Relaxed structures from a DFT study of the reaction NH2* + H* → NH3(g) (recombinative desorption) at two neighbouring top atoms (Sc-NH2 and Ga-H) on otherwise H-covered GaN(0001)

They can include metastable forms and reference structures, such as a clean host or a free molecule. Learned potentials proposed many of the starting structures, and made any amorphous part.

A slab (B3F9Ga47H19N49Sc), relaxed in r2SCAN+rVV10 with the first 45 atoms held:
128
Lattice="11.0051 0 0 -5.5026 9.5307 0 0 0 25" pbc="T T F"
F 3.091 1.156 6
F 8.459 2.099 6
F -0.544 3.099 6
F -2.412 4.332 6
F 2.956 5.276 6
F 4.958 6.276 6
F 3.091 7.509 6
F -2.546 8.453 6
F -0.544 9.453 6
B 3.668 0 6.457
B -1.834 3.177 6.457
B 3.668 6.354 6.457
H 9.171 0 6.987
H 0.917 1.588 6.987
H 6.42 1.588 6.987
H 3.668 3.177 6.987
H 0.917 4.765 6.987
H 6.42 4.765 6.987
H -1.834 6.354 6.987
H -4.585 7.942 6.987
H 0.917 7.942 6.987
N 3.668 0 7.997
N 9.171 0 7.997
N 0.917 1.588 7.997
N 6.42 1.588 7.997
N -1.834 3.177 7.997
N 3.668 3.177 7.997
N 0.917 4.765 7.997
N 6.42 4.765 7.997
N -1.834 6.354 7.997
N 3.668 6.354 7.997
N -4.585 7.942 7.997
N 0.917 7.942 7.997
Ga 1.834 0 8.635
Ga 7.337 0 8.635
Ga -0.917 1.588 8.635
Ga 4.586 1.588 8.635
Ga 1.834 3.177 8.635
Ga 7.337 3.177 8.635
Ga -0.917 4.765 8.635
Ga 4.585 4.765 8.635
Ga -3.668 6.354 8.635
Ga 1.834 6.354 8.635
Ga -0.917 7.942 8.635
Ga 4.585 7.942 8.635
N 7.34 0.001 10.571
N 4.587 1.59 10.579
N 10.092 1.579 10.584
N 1.833 3.178 10.565
N 7.334 3.169 10.579
N -0.916 4.768 10.58
N 4.588 4.761 10.576
N -3.669 6.361 10.562
N 1.826 6.356 10.573
N -0.913 7.944 10.582
N 4.586 7.95 10.574
N -3.672 9.529 10.587
Ga 3.669 0.003 11.233
Ga 0.919 1.591 11.229
Ga 6.415 1.583 11.232
Ga -1.831 3.171 11.219
Ga 3.667 3.174 11.222
Ga 0.92 4.769 11.226
Ga 6.426 4.767 11.209
Ga -1.836 6.359 11.217
Ga 3.665 6.36 11.212
Ga 0.921 7.943 11.232
Ga 6.409 7.942 11.234
Ga 3.669 9.524 11.242
N 6.441 4.773 13.134
N 3.669 0.006 13.208
N 0.926 1.598 13.171
N 6.41 1.579 13.175
N -1.828 3.165 13.186
N 3.66 3.178 13.155
N 0.922 4.769 13.16
N -1.841 6.362 13.151
N 3.661 6.36 13.152
N 0.928 7.947 13.168
N 6.4 7.935 13.174
N 3.667 9.517 13.186
Ga -0.897 1.552 13.809
Ga 4.588 1.628 13.84
Ga 1.836 3.193 13.846
Ga 7.311 3.176 13.78
Ga -0.907 4.792 13.777
Ga 4.601 4.771 13.754
Ga -3.669 6.359 13.833
Ga 1.835 6.356 13.832
Ga -0.894 7.917 13.801
Ga -3.704 9.522 13.8
Ga 4.572 7.923 13.869
Ga 1.835 9.529 13.862
N 4.655 4.78 15.638
N 7.327 3.16 15.74
N -0.943 4.793 15.731
N -3.66 6.368 15.749
N 7.341 0.003 15.782
N -0.888 1.557 15.787
N 4.58 1.615 15.833
N 1.817 3.216 15.77
N 1.811 6.353 15.76
N -0.903 7.917 15.764
N 4.565 7.915 15.821
N -3.7 9.524 15.761
Ga -1.827 3.166 16.019
Ga -1.837 9.519 16.03
Ga 6.45 4.788 16.422
Ga 3.651 6.293 16.381
Ga 0.946 1.609 16.496
Ga 6.443 1.564 16.51
Ga 0.864 4.793 16.477
Ga -1.866 6.36 16.508
Ga 0.936 7.948 16.508
Ga 6.408 7.913 16.516
Ga 3.652 9.506 16.538
Sc 3.648 3.371 16.681
H 0.76 4.746 18.031
H 6.359 4.687 17.981
H 9.171 0.03 18.09
H 1.093 1.633 18.054
H 6.388 1.672 18.067
N 3.543 5.275 18.065
H -1.836 6.336 18.057
H -4.555 7.929 18.07
H 0.917 7.933 18.063
H 4.378 5.408 18.629
H 2.747 5.498 18.655

A slab (B3F9Ga47H16N48Sc), relaxed in r2SCAN+rVV10 with the first 45 atoms held:
124
Lattice="11.0051 0 0 -5.5026 9.5307 0 0 0 25" pbc="T T F"
F 3.091 1.156 6
F 8.459 2.099 6
F -0.544 3.099 6
F -2.412 4.332 6
F 2.956 5.276 6
F 4.958 6.276 6
F 3.091 7.509 6
F -2.546 8.453 6
F -0.544 9.453 6
B 3.668 0 6.457
B -1.834 3.177 6.457
B 3.668 6.354 6.457
H 9.171 0 6.987
H 0.917 1.588 6.987
H 6.42 1.588 6.987
H 3.668 3.177 6.987
H 0.917 4.765 6.987
H 6.42 4.765 6.987
H -1.834 6.354 6.987
H -4.585 7.942 6.987
H 0.917 7.942 6.987
N 3.668 0 7.997
N 9.171 0 7.997
N 0.917 1.588 7.997
N 6.42 1.588 7.997
N -1.834 3.177 7.997
N 3.668 3.177 7.997
N 0.917 4.765 7.997
N 6.42 4.765 7.997
N -1.834 6.354 7.997
N 3.668 6.354 7.997
N -4.585 7.942 7.997
N 0.917 7.942 7.997
Ga 1.834 0 8.635
Ga 7.337 0 8.635
Ga -0.917 1.588 8.635
Ga 4.586 1.588 8.635
Ga 1.834 3.177 8.635
Ga 7.337 3.177 8.635
Ga -0.917 4.765 8.635
Ga 4.585 4.765 8.635
Ga -3.668 6.354 8.635
Ga 1.834 6.354 8.635
Ga -0.917 7.942 8.635
Ga 4.585 7.942 8.635
N 7.339 0.004 10.568
N 4.59 1.591 10.578
N 10.087 1.586 10.577
N 1.835 3.178 10.565
N 7.335 3.178 10.587
N -0.921 4.768 10.579
N 4.591 4.764 10.579
N 7.337 6.348 10.567
N 1.832 6.359 10.579
N -0.915 7.935 10.578
N 4.583 7.948 10.581
N -3.673 9.526 10.575
Ga 9.171 0.006 11.235
Ga 0.914 1.585 11.216
Ga 6.421 1.589 11.232
Ga -1.831 3.173 11.237
Ga 3.674 3.179 11.219
Ga 0.912 4.771 11.212
Ga 6.419 4.764 11.238
Ga -1.837 6.353 11.23
Ga 3.671 6.352 11.226
Ga 0.917 7.95 11.225
Ga 6.418 7.935 11.219
Ga -1.835 9.529 11.218
N 0.92 1.585 13.143
N 0.91 4.775 13.141
N 6.418 7.922 13.148
N 9.171 0.012 13.175
N 6.424 1.585 13.173
N -1.823 3.17 13.21
N 3.672 3.175 13.153
N 6.416 4.765 13.183
N 3.671 6.348 13.197
N -1.843 6.355 13.17
N 0.918 7.962 13.161
N -1.835 9.526 13.175
Ga 4.591 1.598 13.796
Ga 1.825 3.178 13.79
Ga 7.319 3.175 13.817
Ga 4.591 4.734 13.836
Ga -0.904 4.791 13.81
Ga 1.803 6.364 13.784
Ga -0.907 7.925 13.811
Ga 4.602 7.971 13.798
Ga -3.7 9.52 13.793
Ga 7.343 0.007 13.862
Ga -0.874 1.561 13.857
Ga 7.333 6.353 13.86
N 1.813 3.234 15.664
N 1.804 6.391 15.737
N -3.708 9.485 15.719
N 7.348 0.016 15.78
N -0.852 1.568 15.833
N 4.587 1.576 15.758
N 7.331 3.179 15.78
N -0.904 4.796 15.783
N 4.584 4.762 15.828
N 7.339 6.341 15.775
N -0.903 7.921 15.772
N 4.595 7.979 15.754
Ga 3.661 6.385 16.02
Ga -1.804 3.164 16.067
Ga -1.871 9.508 16.076
Ga 9.17 0.012 16.539
Ga 6.435 1.571 16.502
Ga 0.933 4.776 16.457
Ga 6.443 4.788 16.526
Ga -1.859 6.363 16.529
Ga 6.425 7.921 16.508
Ga 0.927 7.98 16.518
Sc 3.508 3.104 16.646
Ga 1.047 1.584 16.751
H 1.159 4.759 18.006
H 6.299 1.659 18.054
H 6.383 4.707 18.081
H -1.826 6.353 18.079
H 0.921 7.935 18.067
H 6.389 7.915 18.057
H 3.655 9.492 18.089
